Relaxed structures from a DFT study of NH3 adsorbed on bare RuO2(110)

They can include metastable forms and reference structures, such as a clean host or a free molecule. Learned potentials proposed many of the starting structures, and made any amorphous part.

A slab (H3NO72Ru36, net moment 10.1 μB), relaxed in r2SCAN+rVV10 with the first 36 atoms held:
112
Lattice="11.253 0 0 -4.1649 10.4539 0 0 0 26" pbc="T T F"
O 0 0 5
O 8.683 1.742 5
O 6.114 3.484 5
O 3.544 5.227 5
O 0.975 6.969 5
O -1.594 8.711 5
O 2.367 0.725 6.229
Ru 4.341 0.871 6.229
Ru 9.967 0.871 6.229
O 6.316 1.017 6.229
O -0.202 2.467 6.229
Ru 1.772 2.613 6.229
Ru 7.398 2.613 6.229
O 3.747 2.759 6.229
O 8.481 4.21 6.229
Ru -0.797 4.356 6.229
Ru 4.829 4.356 6.229
O 1.177 4.501 6.229
O 5.911 5.952 6.229
Ru 2.26 6.098 6.229
Ru 7.886 6.098 6.229
O -1.392 6.244 6.229
O 3.342 7.694 6.229
Ru -0.31 7.84 6.229
Ru 5.316 7.84 6.229
O 7.29 7.986 6.229
O 0.773 9.436 6.229
Ru -2.879 9.582 6.229
Ru 2.747 9.582 6.229
O 4.721 9.728 6.229
O 0 0 7.457
O 8.683 1.742 7.457
O 6.114 3.484 7.457
O 3.544 5.227 7.457
O 0.975 6.969 7.457
O -1.594 8.711 7.457
O 4.342 0.872 8.101
O 1.775 2.613 8.099
O -0.797 4.357 8.103
O 7.887 6.099 8.1
O 5.318 7.841 8.103
O 2.746 9.585 8.099
Ru 5.627 0.001 9.326
Ru 3.058 1.743 9.326
Ru 0.489 3.484 9.319
Ru 9.159 5.235 9.331
Ru 6.613 6.962 9.331
Ru 4.031 8.713 9.319
Ru 0.001 0 9.416
O 1.975 0.147 9.38
O 6.71 1.597 9.382
Ru 8.684 1.744 9.416
O -0.594 1.888 9.376
O 4.139 3.339 9.382
Ru 6.114 3.485 9.419
O 8.087 3.632 9.377
O 1.571 5.082 9.379
Ru 3.545 5.228 9.416
O 5.521 5.372 9.377
O -1.001 6.825 9.381
Ru 0.975 6.97 9.416
O 2.949 7.116 9.377
O 7.686 8.565 9.381
Ru -1.593 8.713 9.419
O 0.381 8.858 9.38
O 5.114 10.309 9.379
O -0.801 4.357 10.548
O 5.319 7.837 10.548
O 4.342 0.872 10.566
O 1.774 2.613 10.567
O 7.883 6.093 10.585
O 2.746 9.584 10.567
O 0.003 0.007 11.345
O 8.686 1.745 11.345
O 6.117 3.488 11.346
O 3.546 5.23 11.345
O 0.981 6.974 11.345
O -1.592 8.716 11.347
Ru 4.344 0.874 12.417
Ru 1.78 2.612 12.418
Ru -0.786 4.353 12.395
Ru 5.309 7.85 12.395
Ru 2.743 9.589 12.418
Ru 7.889 6.102 12.498
O 2.385 0.741 12.626
O 6.303 1.007 12.621
O -0.184 2.487 12.617
O 3.742 2.743 12.621
O 8.513 4.222 12.606
O 1.171 4.483 12.611
O 5.911 5.986 12.606
O -1.384 6.217 12.588
O 3.353 7.719 12.617
O 7.262 7.985 12.588
O 0.78 9.459 12.626
O 4.706 9.716 12.611
Ru 9.969 0.875 12.666
Ru 7.407 2.621 12.66
Ru 4.833 4.366 12.66
Ru 2.263 6.1 12.666
Ru -0.307 7.834 12.657
Ru -2.886 9.583 12.657
O 11.25 0 13.782
O 8.687 1.746 13.784
O 6.135 3.516 13.782
O 3.546 5.232 13.784
O 0.976 6.966 13.782
O -1.62 8.674 13.786
N 7.948 6.191 14.631
H -2.734 7.002 14.871
H 8.358 5.352 15.03
H 7.02 6.298 15.028

A slab (H3NO72Ru36, net moment 9.9 μB), relaxed in r2SCAN+rVV10 with the first 36 atoms held:
112
Lattice="11.253 0 0 -4.1649 10.4539 0 0 0 26" pbc="T T F"
O 0 0 5
O 8.683 1.742 5
O 6.114 3.484 5
O 3.544 5.227 5
O 0.975 6.969 5
O -1.594 8.711 5
O 2.367 0.725 6.229
Ru 4.341 0.871 6.229
Ru 9.967 0.871 6.229
O 6.316 1.017 6.229
O -0.202 2.467 6.229
Ru 1.772 2.613 6.229
Ru 7.398 2.613 6.229
O 3.747 2.759 6.229
O 8.481 4.21 6.229
Ru -0.797 4.356 6.229
Ru 4.829 4.356 6.229
O 1.177 4.501 6.229
O 5.911 5.952 6.229
Ru 2.26 6.098 6.229
Ru 7.886 6.098 6.229
O -1.392 6.244 6.229
O 3.342 7.694 6.229
Ru -0.31 7.84 6.229
Ru 5.316 7.84 6.229
O 7.29 7.986 6.229
O 0.773 9.436 6.229
Ru -2.879 9.582 6.229
Ru 2.747 9.582 6.229
O 4.721 9.728 6.229
O 0 0 7.457
O 8.683 1.742 7.457
O 6.114 3.484 7.457
O 3.544 5.227 7.457
O 0.975 6.969 7.457
O -1.594 8.711 7.457
O 4.333 0.86 8.101
O 1.766 2.61 8.104
O -0.801 4.353 8.107
O 7.887 6.089 8.104
O 5.309 7.83 8.102
O 2.738 9.57 8.101
Ru 3.052 1.737 9.323
Ru 0.479 3.481 9.336
Ru 9.171 5.222 9.342
Ru 6.599 6.959 9.326
Ru 4.025 8.703 9.322
Ru 1.455 10.444 9.328
O 1.967 0.14 9.388
O 6.705 1.585 9.363
Ru 8.678 1.733 9.41
O -0.602 1.882 9.388
O 4.139 3.328 9.369
Ru 6.113 3.472 9.411
O 8.088 3.623 9.388
O 1.564 5.074 9.382
Ru 3.54 5.215 9.412
O 5.517 5.362 9.39
O -1.006 6.818 9.382
Ru 0.967 6.959 9.426
O 2.945 7.104 9.396
O 7.677 8.558 9.37
Ru -1.604 8.703 9.412
O 0.372 8.849 9.397
O 5.106 10.3 9.364
Ru 7.081 10.445 9.411
O 4.341 0.87 10.564
O 1.777 2.618 10.566
O -0.791 4.37 10.587
O 7.893 6.108 10.567
O 5.318 7.843 10.558
O 2.744 9.581 10.562
O 8.666 1.711 11.338
O 6.11 3.44 11.336
O 3.53 5.162 11.348
O 7.057 10.417 11.338
O 0.938 6.939 11.357
O -1.638 8.674 11.355
Ru 4.327 0.868 12.419
Ru 1.769 2.58 12.419
Ru 7.815 6.068 12.425
Ru 5.283 7.818 12.412
Ru 2.746 9.566 12.416
O -0.184 2.442 12.542
Ru -0.8 4.279 12.454
O 5.885 5.948 12.534
O 0.78 9.462 12.534
O 2.36 0.72 12.598
O 6.291 0.974 12.626
O 8.48 4.2 12.595
Ru 2.284 6.05 12.598
O 3.329 7.672 12.552
Ru -0.294 7.931 12.593
O 4.69 9.688 12.641
Ru 9.95 0.847 12.654
Ru 7.391 2.586 12.661
O 3.729 2.718 12.651
Ru 4.838 4.314 12.668
O 1.162 4.458 12.662
O 7.233 7.943 12.669
Ru -2.923 9.572 12.682
O -1.426 6.226 12.94
O 11.233 0.003 13.801
O 8.689 1.742 13.786
O 6.139 3.478 13.8
O 3.593 5.197 13.758
O -1.624 8.761 13.797
O 1.055 7.069 13.891
N -1.542 6.078 14.387
H 8.939 5.418 14.54
H 0.672 6.576 14.627
H -1.812 7.028 14.69

A slab (H3NO72Ru36, net moment 4.3 μB), relaxed in rev-vdW-DF2 with the first 36 atoms held:
112
Lattice="11.316 0 0 -4.1882 10.5124 0 0 0 26.1456" pbc="T T F"
O 0 0 5.028
O 8.732 1.752 5.028
O 6.148 3.503 5.028
O 3.564 5.256 5.028
O 0.981 7.008 5.028
O -1.603 8.76 5.028
O 2.38 0.729 6.264
Ru 4.365 0.876 6.264
Ru 10.023 0.876 6.264
O 6.351 1.023 6.264
O -0.203 2.481 6.264
Ru 1.782 2.628 6.264
Ru 7.439 2.628 6.264
O 3.768 2.775 6.264
O 8.528 4.234 6.264
Ru -0.802 4.38 6.264
Ru 4.856 4.38 6.264
O 1.184 4.526 6.264
O 5.944 5.985 6.264
Ru 2.273 6.132 6.264
Ru 7.93 6.132 6.264
O -1.4 6.279 6.264
O 3.361 7.737 6.264
Ru -0.312 7.884 6.264
Ru 5.346 7.884 6.264
O 7.331 8.031 6.264
O 0.777 9.489 6.264
Ru -2.895 9.636 6.264
Ru 2.762 9.636 6.264
O 4.747 9.783 6.264
O 0 0 7.499
O 8.732 1.752 7.499
O 6.148 3.503 7.499
O 3.564 5.256 7.499
O 0.981 7.008 7.499
O -1.603 8.76 7.499
O 4.367 0.878 8.157
O 1.786 2.631 8.157
O -0.801 4.381 8.159
O 7.932 6.134 8.156
O 5.347 7.886 8.159
O 2.763 9.64 8.156
Ru 5.66 0.002 9.373
O 1.981 0.142 9.427
O 6.754 1.615 9.435
Ru 3.075 1.754 9.373
O -0.601 1.891 9.427
O 4.169 3.367 9.435
Ru 0.493 3.504 9.368
O 8.128 3.645 9.427
O 1.584 5.119 9.434
Ru 9.212 5.264 9.375
O 5.546 5.395 9.427
O -1 6.87 9.431
Ru 6.649 7.001 9.375
O 2.96 7.15 9.427
O 7.733 8.621 9.431
Ru 4.053 8.762 9.368
O 0.38 8.901 9.427
O 5.15 10.374 9.434
Ru 0.002 0 9.464
Ru 8.735 1.754 9.456
Ru 6.149 3.505 9.462
Ru 3.565 5.259 9.456
Ru 0.98 7.01 9.464
Ru -1.602 8.762 9.45
O 4.369 0.88 10.599
O 1.784 2.627 10.604
O -0.805 4.382 10.583
O 7.924 6.123 10.615
O 5.349 7.882 10.583
O 2.76 9.638 10.604
O 0.001 0.016 11.398
O 8.745 1.759 11.39
O 6.156 3.516 11.395
O 3.566 5.271 11.39
O 0.995 7.014 11.398
O -1.597 8.77 11.38
Ru 4.376 0.89 12.472
Ru 1.795 2.633 12.484
Ru -0.787 4.389 12.456
Ru 5.349 7.902 12.456
Ru 2.762 9.65 12.484
O 2.412 0.75 12.636
O 6.345 1.015 12.628
O -0.177 2.517 12.635
O 3.763 2.765 12.628
O 8.569 4.26 12.635
O 1.177 4.509 12.621
O 5.954 6.032 12.635
Ru 7.939 6.144 12.551
O -1.397 6.263 12.594
O 3.384 7.775 12.635
O 7.316 8.028 12.595
O 0.785 9.526 12.636
O 4.734 9.77 12.62
Ru 10.03 0.889 12.701
Ru 7.46 2.639 12.7
Ru 4.86 4.403 12.7
Ru 2.282 6.141 12.701
Ru -0.332 7.909 12.698
Ru -2.865 9.626 12.698
O 0.013 -0.001 13.76
O 8.737 1.752 13.821
O 6.173 3.54 13.786
O 3.563 5.26 13.821
O 0.975 7.02 13.76
O -1.648 8.694 13.898
N 8.034 6.284 14.685
H -2.695 7.111 14.883
H 8.456 5.451 15.109
H 7.11 6.413 15.107

A slab (H3NO72Ru36, net moment 8 μB), relaxed in vdW-DF2 with the first 36 atoms held:
112
Lattice="11.6063 0 0 -4.2956 10.7821 0 0 0 26.8164" pbc="T T F"
O 0 0 5.157
O 8.956 1.797 5.157
O 6.306 3.593 5.157
O 3.655 5.391 5.157
O 1.006 7.188 5.157
O -1.644 8.985 5.157
O 2.441 0.748 6.425
Ru 4.477 0.898 6.425
Ru 10.28 0.898 6.425
O 6.514 1.049 6.425
O -0.208 2.545 6.425
Ru 1.828 2.695 6.425
Ru 7.63 2.695 6.425
O 3.865 2.846 6.425
O 8.747 4.342 6.425
Ru -0.822 4.493 6.425
Ru 4.981 4.493 6.425
O 1.214 4.642 6.425
O 6.097 6.139 6.425
Ru 2.331 6.29 6.425
Ru 8.134 6.29 6.425
O -1.436 6.44 6.425
O 3.447 7.936 6.425
Ru -0.32 8.086 6.425
Ru 5.483 8.086 6.425
O 7.519 8.237 6.425
O 0.797 9.732 6.425
Ru -2.969 9.883 6.425
Ru 2.833 9.883 6.425
O 4.869 10.034 6.425
O 0 0 7.691
O 8.956 1.797 7.691
O 6.306 3.593 7.691
O 3.655 5.391 7.691
O 1.006 7.188 7.691
O -1.644 8.985 7.691
O 4.479 0.899 8.368
O 1.83 2.695 8.367
O -0.822 4.494 8.369
O 8.135 6.291 8.368
O 5.485 8.087 8.369
O 2.832 9.885 8.367
Ru 5.804 0.001 9.62
Ru 3.154 1.798 9.62
Ru 0.504 3.594 9.613
Ru 9.447 5.4 9.624
Ru 6.821 7.18 9.624
Ru 4.158 8.986 9.613
Ru 0.001 0.001 9.701
O 2.034 0.147 9.673
O 6.924 1.652 9.676
Ru 8.957 1.798 9.701
O -0.616 1.944 9.67
O 4.273 3.449 9.676
Ru 6.306 3.594 9.703
O 8.338 3.742 9.672
O 1.623 5.245 9.673
Ru 3.657 5.392 9.701
O 5.691 5.536 9.672
O -1.029 7.044 9.675
Ru 1.006 7.189 9.701
O 3.039 7.335 9.67
O 7.931 8.838 9.675
Ru -1.644 8.986 9.703
O 0.389 9.132 9.674
O 5.278 10.637 9.673
O 4.479 0.899 10.886
O 1.83 2.695 10.887
O -0.826 4.494 10.869
O 8.131 6.285 10.904
O 5.486 8.084 10.869
O 2.832 9.885 10.887
O 0.002 0.007 11.681
O 8.96 1.8 11.681
O 6.31 3.6 11.683
O 3.657 5.395 11.681
O 1.012 7.192 11.681
O -1.642 8.989 11.684
Ru 4.481 0.902 12.803
Ru 1.836 2.696 12.808
Ru -0.812 4.492 12.781
Ru 5.479 8.096 12.781
Ru 2.831 9.891 12.808
Ru 8.138 6.295 12.886
O 2.464 0.77 12.98
Ru 10.284 0.903 13.038
O 6.499 1.033 12.976
O -0.186 2.573 12.973
Ru 7.639 2.703 13.034
O 3.856 2.825 12.976
O 8.783 4.361 12.972
Ru 4.985 4.502 13.034
O 1.202 4.62 12.967
O 6.102 6.179 12.971
Ru 2.334 6.293 13.038
O -1.43 6.41 12.953
O 3.465 7.967 12.973
Ru -0.317 8.084 13.031
O 7.49 8.231 12.952
O 0.809 9.761 12.98
Ru -2.973 9.885 13.031
O 4.853 10.014 12.967
O 0.001 0.003 14.159
O 8.959 1.798 14.162
O 6.327 3.625 14.163
O 3.657 5.394 14.162
O 1.009 7.19 14.159
O -1.671 8.947 14.172
N 8.196 6.383 15.091
H -2.842 7.192 15.354
H 8.607 5.54 15.49
H 7.263 6.488 15.489

A slab (H3NO72Ru36, net moment 7.5 μB), relaxed in RPBE with the first 36 atoms held:
112
Lattice="11.4398 0 0 -4.234 10.6274 0 0 0 26.4316" pbc="T T F"
O 0 0 5.083
O 8.827 1.771 5.083
O 6.216 3.542 5.083
O 3.603 5.314 5.083
O 0.991 7.085 5.083
O -1.621 8.856 5.083
O 2.406 0.737 6.332
Ru 4.413 0.885 6.332
Ru 10.133 0.885 6.332
O 6.421 1.034 6.332
O -0.205 2.508 6.332
Ru 1.801 2.656 6.332
Ru 7.521 2.656 6.332
O 3.809 2.805 6.332
O 8.622 4.28 6.332
Ru -0.81 4.428 6.332
Ru 4.909 4.428 6.332
O 1.196 4.576 6.332
O 6.009 6.051 6.332
Ru 2.297 6.199 6.332
Ru 8.017 6.199 6.332
O -1.415 6.348 6.332
O 3.398 7.822 6.332
Ru -0.315 7.97 6.332
Ru 5.404 7.97 6.332
O 7.411 8.119 6.332
O 0.786 9.593 6.332
Ru -2.927 9.741 6.332
Ru 2.793 9.741 6.332
O 4.799 9.889 6.332
O 0 0 7.581
O 8.827 1.771 7.581
O 6.216 3.542 7.581
O 3.603 5.314 7.581
O 0.991 7.085 7.581
O -1.621 8.856 7.581
O 4.414 0.886 8.245
O 1.803 2.656 8.244
O -0.813 4.43 8.248
O 8.017 6.2 8.248
O 5.407 7.969 8.248
O 2.792 9.743 8.244
Ru 5.721 0 9.477
O 2.002 0.14 9.538
O 6.827 1.631 9.539
Ru 3.108 1.771 9.478
O -0.61 1.911 9.535
O 4.214 3.403 9.539
Ru 0.496 3.542 9.471
O 8.215 3.684 9.538
O 1.602 5.173 9.536
Ru 9.31 5.323 9.486
O 5.607 5.452 9.538
O -1.013 6.947 9.54
Ru 6.724 7.076 9.486
O 2.993 7.225 9.535
O 7.819 8.715 9.54
Ru 4.098 8.856 9.471
O 0.381 8.996 9.539
O 5.204 10.487 9.536
Ru 0 0 9.567
Ru 8.828 1.772 9.567
Ru 6.215 3.542 9.569
Ru 3.604 5.314 9.567
Ru 0.991 7.085 9.567
Ru -1.621 8.857 9.569
O 4.414 0.886 10.724
O 1.803 2.656 10.725
O -0.814 4.43 10.709
O 5.408 7.967 10.708
O 2.791 9.742 10.725
O 8.015 6.196 10.752
O -0.001 0.004 11.524
O 8.831 1.772 11.524
O 6.218 3.546 11.526
O 3.603 5.316 11.524
O 0.995 7.085 11.524
O -1.621 8.857 11.527
Ru 4.415 0.887 12.611
Ru 1.807 2.656 12.616
Ru -0.802 4.426 12.592
Ru 5.4 7.978 12.592
Ru 2.789 9.746 12.616
Ru 8.019 6.202 12.715
O 2.429 0.761 12.793
O 6.401 1.012 12.791
O -0.184 2.537 12.789
O 3.796 2.778 12.791
O 8.657 4.299 12.79
O 1.181 4.549 12.785
O 6.014 6.091 12.79
O -1.415 6.313 12.778
O 3.416 7.853 12.789
O 7.379 8.107 12.778
O 0.799 9.623 12.792
O 4.78 9.865 12.785
Ru 10.135 0.888 12.859
Ru 7.528 2.66 12.853
Ru 4.911 4.435 12.853
Ru 2.299 6.201 12.859
Ru -0.313 7.966 12.851
Ru -2.932 9.742 12.851
O 0.002 0.006 13.962
O 8.827 1.768 13.965
O 6.231 3.564 13.962
O 3.601 5.312 13.965
O 0.996 7.088 13.961
O -1.641 8.826 13.97
N 8.056 6.258 14.9
H -2.798 7.046 15.192
H 8.437 5.395 15.293
H 7.12 6.38 15.292
